Relaxed structures from a DFT study of one Rh atom on free-standing graphene with a Stone-Wales defect

They can include metastable forms and reference structures, such as a clean host or a free molecule. Learned potentials proposed many of the starting structures, and made any amorphous part.

A slab (C72Rh, net moment 3 μB), relaxed in r2SCAN+rVV10:
73
Lattice="14.7285 0 0 -7.3642 12.7552 0 0 0 14" pbc="T T F"
C 6.641 10.075 5.812
C 5.411 10.781 5.841
C 6.699 8.704 5.896
C 4.195 10.156 5.94
C 5.469 8.038 6.005
C 4.228 8.754 6.019
C 7.735 10.904 6.034
C 7.96 8.089 6.078
C 3.03 10.938 6.142
C 5.601 12.145 6.085
C 7.995 6.68 6.228
C 9.138 8.884 6.188
C -5.671 10.341 6.221
C 7.074 12.195 6.219
C 11.799 0.26 6.287
C 6.769 5.98 6.319
C 5.516 6.669 6.266
C 3.019 8.111 6.281
C -4.347 8.177 6.344
C 1.796 8.852 6.347
C 1.79 10.265 6.277
C 3.129 12.351 6.262
C 9.258 0.322 6.399
C 9.265 4.568 6.435
C 9.232 5.99 6.351
C 10.43 6.738 6.395
C -3.141 8.912 6.439
C 0.572 10.989 6.401
C 0.621 12.401 6.447
C 9.288 1.737 6.459
C 11.81 1.708 6.451
C 10.549 2.423 6.458
C 8.048 2.452 6.536
C 8.035 3.869 6.492
C 10.509 3.855 6.488
C 6.798 4.582 6.51
C -3.063 6.028 6.536
C 4.303 6.021 6.535
C 3.063 6.735 6.537
C -1.899 8.195 6.524
C 0.57 8.177 6.522
C -0.667 8.893 6.506
C -3.182 10.347 6.471
C -0.678 10.308 6.47
C -1.92 11.026 6.522
C -4.441 11.075 6.454
C 6.75 0.36 6.578
C 6.799 1.771 6.631
C 11.715 4.588 6.574
C -1.865 6.772 6.603
C -1.887 12.439 6.615
C 0.341 0.547 6.679
C 13.036 2.435 6.664
C -1.769 3.881 6.729
C 5.573 3.907 6.712
C 0.597 6.778 6.709
C -4.425 12.507 6.69
C 4.242 0.406 6.763
C 5.58 2.494 6.776
C 4.349 4.644 6.793
C -0.629 6.076 6.759
C 1.847 6.084 6.789
C 1.788 0.614 6.878
C -0.368 1.828 6.908
C 4.34 1.82 6.914
C -0.594 4.669 6.896
C 1.893 4.713 7.049
C 3.175 2.598 7.124
C 0.659 4.04 7.123
C 3.138 3.999 7.053
C 1.953 1.963 7.173
C 0.72 2.668 7.196
Rh 6.342 12.701 8.188

A slab (C72Rh, net moment 3 μB), relaxed in r2SCAN+rVV10:
73
Lattice="14.7285 0 0 -7.3642 12.7552 0 0 0 14" pbc="T T F"
C 6.64 10.089 5.734
C 5.405 10.799 5.718
C 4.192 10.159 5.819
C 6.698 8.718 5.86
C 4.229 8.762 5.938
C 7.715 10.939 5.939
C 5.587 12.158 5.919
C 5.472 8.048 5.957
C 3.027 10.94 5.994
C 11.797 0.259 6.119
C 7.955 8.097 6.069
C 1.79 10.265 6.144
C 7.05 12.233 6.075
C 3.128 12.357 6.094
C 9.259 0.326 6.249
C 5.517 6.676 6.218
C 7.993 6.686 6.205
C 3.02 8.116 6.196
C 1.797 8.854 6.241
C 9.128 8.886 6.188
C -5.693 10.356 6.206
C 9.29 1.738 6.343
C 6.768 5.986 6.277
C 9.231 5.992 6.322
C -4.354 8.181 6.32
C -0.675 10.308 6.339
C 0.574 10.991 6.258
C 0.624 12.403 6.299
C 6.755 0.363 6.438
C 11.812 1.692 6.353
C 10.552 2.418 6.374
C 8.049 2.455 6.433
C 8.035 3.87 6.423
C 10.509 3.851 6.431
C 6.796 4.584 6.446
C 9.267 4.568 6.385
C 10.428 6.74 6.365
C -1.896 8.192 6.448
C 0.571 8.177 6.425
C -3.136 8.909 6.38
C -0.666 8.892 6.402
C -3.162 10.335 6.379
C -1.912 11.026 6.387
C -4.432 11.068 6.382
C 6.799 1.773 6.513
C 11.716 4.585 6.522
C -3.064 6.025 6.488
C 4.301 6.022 6.465
C 3.063 6.739 6.46
C -1.863 6.77 6.539
C -1.878 12.445 6.473
C 4.266 0.421 6.646
C 0.293 0.554 6.574
C 13.045 2.418 6.591
C 5.572 3.908 6.629
C 0.598 6.778 6.623
C -4.407 12.514 6.603
C 5.581 2.496 6.675
C -1.769 3.874 6.666
C 4.343 4.642 6.706
C -0.629 6.076 6.681
C 1.848 6.087 6.705
C -0.364 1.839 6.779
C 4.343 1.82 6.814
C -0.594 4.664 6.814
C 1.743 0.578 6.881
C 3.16 2.586 7.042
C 0.66 4.042 7.025
C 3.13 3.992 6.957
C 1.892 4.712 6.959
C 1.943 1.955 7.137
C 0.718 2.666 7.087
Rh -5.239 11.656 8.282

A slab (C72Rh, net moment 3 μB), relaxed in r2SCAN+rVV10:
73
Lattice="14.7285 0 0 -7.3642 12.7552 0 0 0 14" pbc="T T F"
C 6.652 10.072 5.722
C 5.42 10.786 5.738
C 6.705 8.702 5.826
C 5.476 8.035 5.947
C 4.204 10.152 5.866
C 7.739 10.91 5.92
C 5.619 12.142 5.94
C 7.963 8.084 6
C 4.237 8.754 5.965
C 9.14 8.88 6.098
C -5.671 10.339 6.12
C 3.037 10.93 6.073
C 7.072 12.214 6.074
C 11.818 0.239 6.208
C 6.772 5.975 6.249
C 5.522 6.666 6.206
C 7.998 6.675 6.151
C 3.027 8.108 6.227
C 1.797 10.257 6.21
C 3.134 12.34 6.191
C 9.264 0.312 6.322
C 9.267 4.562 6.344
C 9.235 5.985 6.263
C 10.432 6.735 6.303
C -4.345 8.174 6.253
C 1.803 8.846 6.284
C -3.137 8.906 6.346
C 0.577 10.982 6.326
C 9.287 1.731 6.382
C 11.804 1.688 6.382
C 10.534 2.421 6.381
C 10.508 3.849 6.391
C 8.036 3.862 6.407
C 6.799 4.575 6.432
C -3.06 6.024 6.442
C -1.896 8.19 6.437
C -0.663 8.886 6.427
C -3.179 10.34 6.376
C -0.675 10.301 6.389
C -1.916 11.019 6.432
C -4.438 11.068 6.354
C 0.626 12.393 6.367
C 6.753 0.351 6.49
C 6.797 1.763 6.542
C 8.045 2.446 6.451
C 11.719 4.588 6.477
C 4.308 6.014 6.47
C 3.068 6.728 6.474
C -1.861 6.767 6.518
C 0.575 8.17 6.452
C -1.884 12.431 6.523
C 0.336 0.524 6.572
C 13.044 2.433 6.604
C -1.766 3.897 6.649
C 5.574 3.899 6.63
C 0.601 6.771 6.636
C -4.425 12.498 6.591
C 4.242 0.397 6.667
C 5.58 2.485 6.685
C 4.351 4.636 6.713
C -0.626 6.073 6.681
C 1.851 6.074 6.715
C 1.778 0.597 6.778
C 4.339 1.81 6.817
C -0.593 4.663 6.819
C -0.368 1.791 6.88
C 3.173 2.584 7.029
C 0.662 4.022 7.047
C 3.138 3.987 6.965
C 1.895 4.699 6.964
C 1.953 1.946 7.088
C 0.724 2.652 7.139
Rh 12.718 1.27 8.278

A slab (C72Rh, net moment 3 μB), relaxed in r2SCAN+rVV10:
73
Lattice="14.7285 0 0 -7.3642 12.7552 0 0 0 14" pbc="T T F"
C 4.273 6.038 5.813
C 5.502 6.737 5.849
C 3.046 6.753 5.831
C 5.506 3.907 5.9
C 1.82 4.639 5.949
C 4.278 4.623 5.856
C 6.737 4.611 5.888
C 6.734 6.028 5.877
C 1.815 6.052 5.863
C 0.587 6.764 5.907
C 0.584 8.18 5.942
C 3.043 8.169 5.906
C 5.506 2.492 6.014
C 7.97 2.488 6.046
C 3.052 3.931 5.956
C 7.965 3.905 5.972
C 9.194 4.612 6.001
C 9.19 6.029 5.982
C -3.093 6.051 6.018
C -0.639 6.06 5.97
C 7.96 6.733 5.968
C -1.87 6.767 6.001
C 10.408 6.753 6.025
C 5.494 8.143 5.972
C -0.643 8.886 6.034
C 1.815 8.882 5.958
C 4.27 8.863 6.017
C 6.735 0.37 6.113
C 6.739 1.784 6.051
C 0.598 3.949 6.133
C 10.422 3.91 6.11
C -0.634 4.649 6.088
C 11.636 4.636 6.089
C 7.956 8.135 6.139
C -4.322 8.167 6.143
C -1.874 8.183 6.057
C -0.646 10.298 6.102
C 1.817 10.293 6.063
C 0.587 11.002 6.091
C 0.597 12.417 6.123
C 9.191 0.368 6.194
C 4.283 1.796 6.161
C 9.197 1.783 6.165
C 3.06 2.53 6.166
C 10.434 2.488 6.241
C -1.863 3.947 6.201
C 6.716 8.819 6.185
C -3.102 8.886 6.189
C 4.267 10.266 6.235
C -1.876 11.005 6.223
C 3.047 10.992 6.204
C -1.857 12.418 6.206
C 4.289 0.375 6.315
C 9.177 8.852 6.291
C -3.114 10.303 6.343
C 3.047 12.408 6.32
C 11.649 1.798 6.48
C 1.866 1.881 6.518
C 0.611 2.577 6.51
C 12.873 2.564 6.513
C 11.633 0.351 6.569
C 6.69 10.149 6.629
C 5.479 10.923 6.599
C -4.332 11.002 6.629
C -4.271 12.44 6.632
C -5.563 10.218 6.696
C 1.958 0.52 6.906
C -0.62 2.004 6.877
C 5.405 12.306 6.857
C 7.891 10.667 7.158
C 0.975 0.005 7.682
Rh 13.889 0.496 8.078
C 7.771 11.651 8.187

A slab (C72Rh, net moment 3 μB), relaxed in r2SCAN+rVV10:
73
Lattice="14.7285 0 0 -7.3642 12.7552 0 0 0 14" pbc="T T F"
C 4.275 6.034 5.922
C 3.043 6.746 5.948
C 5.518 3.906 6.017
C 4.29 4.624 5.966
C 6.748 4.606 6.016
C 6.739 6.021 6.009
C 1.816 6.058 6.018
C 5.504 6.725 5.956
C 5.483 8.128 6.044
C 3.025 8.152 6.007
C 5.522 2.494 6.144
C 3.066 3.941 6.063
C 7.977 3.897 6.1
C 1.838 4.658 6.102
C 7.965 6.724 6.133
C 0.581 6.763 6.091
C 0.568 8.175 6.113
C 4.249 8.834 6.081
C 1.797 8.87 6.08
Rh 14.639 0.056 6.231
C 6.728 0.367 6.247
C 9.187 0.353 6.244
C 6.747 1.781 6.177
C 9.206 1.77 6.219
C 7.98 2.481 6.153
C 10.434 3.896 6.223
C 9.205 4.602 6.152
C -0.631 4.651 6.238
C -3.089 6.041 6.239
C 9.195 6.02 6.172
C -0.645 6.062 6.171
C 10.41 6.743 6.244
C -1.875 6.765 6.224
C 6.706 8.805 6.247
C -0.659 8.883 6.222
C 4.227 10.231 6.24
C 1.791 10.282 6.155
C 0.567 10.995 6.215
C 3.02 10.976 6.215
C 0.586 12.409 6.233
C 11.652 0.328 6.341
C 4.301 1.803 6.3
C 11.677 1.761 6.311
C 3.091 2.544 6.269
C 10.447 2.471 6.25
C -1.846 3.925 6.303
C 0.617 3.979 6.267
C 11.651 4.621 6.254
C 7.953 8.127 6.283
C -1.887 8.183 6.273
C -0.666 10.297 6.27
C 3.041 12.39 6.284
C -0.563 1.886 6.397
C 12.905 2.499 6.357
C -4.327 8.159 6.356
C -3.115 8.888 6.398
C 5.436 10.9 6.447
C -1.892 11.008 6.399
C 5.451 12.3 6.374
C -1.868 12.422 6.362
C 4.282 0.387 6.473
C 0.642 2.598 6.475
C 9.17 8.85 6.459
C -3.133 10.311 6.526
C 1.901 1.909 6.605
C 6.662 10.155 6.58
C -5.58 10.234 6.796
C -4.356 11.017 6.782
C -4.294 12.469 6.808
C 1.971 0.587 7.134
C 7.843 10.752 7.109
C 7.695 11.809 8.037
C 0.981 0.2 8.078

A slab (C72Rh, net moment 3 μB), relaxed in r2SCAN+rVV10:
73
Lattice="14.7285 0 0 -7.3642 12.7552 0 0 0 14" pbc="T T F"
Rh 12.897 1.064 6.084
C 1.854 0.347 7.872
C 4.307 0.348 7.884
C 6.759 0.348 7.887
C 9.21 0.346 7.886
C 11.658 0.336 7.892
C 14.129 0.344 7.867
C -0.592 1.777 7.891
C 1.856 1.768 7.885
C 4.308 1.765 7.886
C 6.759 1.766 7.884
C 9.212 1.767 7.873
C 11.665 1.769 7.867
C 0.637 2.483 7.897
C 3.081 2.475 7.891
C 5.533 2.475 7.887
C 7.984 2.475 7.879
C 10.43 2.481 7.863
C 12.901 2.492 7.896
C -1.83 3.908 7.904
C 0.628 3.899 7.912
C 3.08 3.893 7.902
C 5.533 3.892 7.891
C 7.986 3.892 7.881
C 10.439 3.894 7.877
C -0.6 4.608 7.915
C 1.853 4.604 7.911
C 4.306 4.601 7.9
C 6.759 4.601 7.888
C 9.212 4.602 7.882
C 11.669 4.606 7.892
C -3.059 6.02 7.897
C -0.602 6.021 7.914
C 1.852 6.02 7.915
C 4.306 6.017 7.907
C 6.76 6.017 7.893
C 9.214 6.018 7.888
C -1.831 6.728 7.906
C 0.625 6.728 7.916
C 3.079 6.726 7.914
C 5.532 6.725 7.902
C 7.987 6.726 7.891
C 10.441 6.727 7.891
C -4.285 8.143 7.891
C -1.831 8.143 7.902
C 0.623 8.143 7.914
C 3.077 8.141 7.916
C 5.533 8.141 7.906
C 7.989 8.141 7.891
C 1.85 8.849 7.915
C 4.304 8.848 7.914
C 6.761 8.849 7.897
C -3.058 8.852 7.893
C -0.604 8.852 7.907
C 9.216 8.85 7.888
C -5.51 10.266 7.881
C -3.057 10.268 7.888
C -0.604 10.268 7.9
C 1.848 10.265 7.911
C 4.302 10.261 7.915
C 6.762 10.263 7.892
C -4.285 10.977 7.88
C -1.831 10.977 7.891
C 0.622 10.976 7.902
C 3.074 10.97 7.912
C 5.532 10.961 7.904
C 7.991 10.974 7.877
C -6.729 12.387 7.863
C -4.283 12.394 7.878
C -1.831 12.394 7.887
C 0.621 12.394 7.892
C 3.066 12.385 7.898
C 5.53 12.376 7.897

A slab (C72Rh, net moment 3 μB), relaxed in r2SCAN+rVV10:
73
Lattice="14.7285 0 0 -7.3642 12.7552 0 0 0 14" pbc="T T F"
C 6.634 10.065 6.007
C 5.397 10.779 6.007
C 5.463 8.029 6.135
C 4.22 8.747 6.135
C 6.696 8.688 6.057
C 4.174 10.145 6.058
C 7.958 8.079 6.229
C 3.016 10.933 6.231
C 7.736 10.916 6.207
C 5.584 12.159 6.207
C 9.137 8.878 6.347
C 7.058 12.228 6.341
C 3.118 12.353 6.348
C 11.774 0.266 6.38
C 5.51 6.66 6.393
C 7.993 6.672 6.374
C 3.01 8.104 6.395
C -5.658 10.331 6.38
C 1.78 10.26 6.376
C 9.247 0.319 6.502
C 6.765 5.974 6.457
C 9.23 5.98 6.504
C -4.35 8.169 6.501
C 1.789 8.847 6.459
C 0.562 10.985 6.506
C 9.282 1.731 6.588
C 11.806 1.689 6.599
C 10.544 2.414 6.611
C 10.505 3.845 6.648
C 8.031 3.862 6.635
C 6.793 4.575 6.647
C 9.263 4.56 6.588
C 10.428 6.728 6.552
C 0.564 8.172 6.649
C -3.145 8.906 6.588
C -0.673 8.887 6.636
C -3.184 10.34 6.612
C -0.685 10.303 6.59
C -1.925 11.022 6.649
C -4.442 11.07 6.6
C 0.611 12.397 6.553
C 6.741 0.355 6.694
C 8.04 2.448 6.668
C 11.714 4.576 6.736
C -3.065 6.016 6.693
C 4.296 6.013 6.658
C 3.057 6.729 6.659
C -1.903 8.188 6.668
C -1.896 12.434 6.737
C 6.792 1.766 6.754
C 13.045 2.412 6.831
C 5.568 3.9 6.842
C -1.868 6.766 6.754
C 0.592 6.773 6.842
C -4.436 12.505 6.831
C 4.23 0.402 6.89
C 0.318 0.553 6.861
C 5.573 2.488 6.902
C -1.769 3.866 6.889
C 4.343 4.638 6.918
C -0.634 6.072 6.903
C 1.843 6.081 6.918
C 1.765 0.608 7.026
C -0.358 1.833 7.026
C 4.334 1.815 7.038
C -0.597 4.662 7.038
C 3.169 2.592 7.244
C 0.658 4.041 7.244
C 3.132 3.994 7.175
C 1.891 4.711 7.175
C 1.95 1.961 7.299
C 0.721 2.67 7.299
Rh 6.454 11.181 7.993

A slab (C72Rh, net moment 3 μB), relaxed in r2SCAN+rVV10:
73
Lattice="14.7285 0 0 -7.3642 12.7552 0 0 0 14" pbc="T T F"
C 6.692 8.722 5.947
C 6.626 10.092 5.888
C 4.185 10.17 5.947
C 5.404 10.798 5.887
C 5.461 8.054 6.019
C 4.221 8.77 6.02
C 7.953 8.103 6.126
C 7.724 10.939 6.126
C 3.018 10.952 6.126
C 5.588 12.172 6.126
C 9.132 8.899 6.247
C 7.062 12.259 6.188
C 3.118 12.371 6.247
C 11.776 0.283 6.283
C 6.76 5.993 6.328
C 5.508 6.68 6.259
C 7.988 6.696 6.261
C 3.008 8.124 6.26
C 1.787 8.864 6.328
C 1.782 10.279 6.261
C -5.666 10.353 6.283
C 9.246 0.336 6.399
C 9.225 6.001 6.396
C 10.423 6.748 6.447
C -4.355 8.189 6.398
C 0.561 11.003 6.396
C 0.609 12.413 6.447
C 9.279 1.749 6.482
C 11.8 1.703 6.509
C 10.539 2.431 6.513
C 8.026 3.88 6.513
C 10.5 3.864 6.547
C 6.788 4.594 6.512
C 9.258 4.579 6.478
C 4.292 6.03 6.504
C 3.053 6.745 6.504
C 0.562 8.189 6.512
C -3.148 8.924 6.483
C -0.676 8.904 6.514
C -0.687 10.321 6.478
C -3.187 10.356 6.513
C -1.927 11.038 6.547
C -4.448 11.084 6.509
C 6.738 0.372 6.586
C 6.788 1.784 6.636
C 8.036 2.466 6.551
C 11.708 4.595 6.634
C -3.07 6.035 6.586
C -1.872 6.783 6.636
C -1.905 8.206 6.551
C -1.898 12.451 6.634
C 5.562 3.917 6.696
C 0.588 6.789 6.696
C 4.229 0.418 6.791
C 13.038 2.428 6.754
C 5.57 2.506 6.772
C -1.775 3.885 6.792
C 4.336 4.653 6.759
C -0.638 6.089 6.772
C 1.839 6.095 6.759
C -4.439 12.518 6.754
C 0.295 0.537 6.867
C 4.33 1.831 6.918
C -0.602 4.679 6.918
C 1.77 0.616 6.973
C -0.374 1.854 6.974
C 3.126 4.009 7.018
C 1.886 4.725 7.018
C 3.164 2.609 7.112
C 0.654 4.058 7.112
C 1.947 1.974 7.194
C 0.713 2.686 7.194
Rh 6.79 11.786 8.113
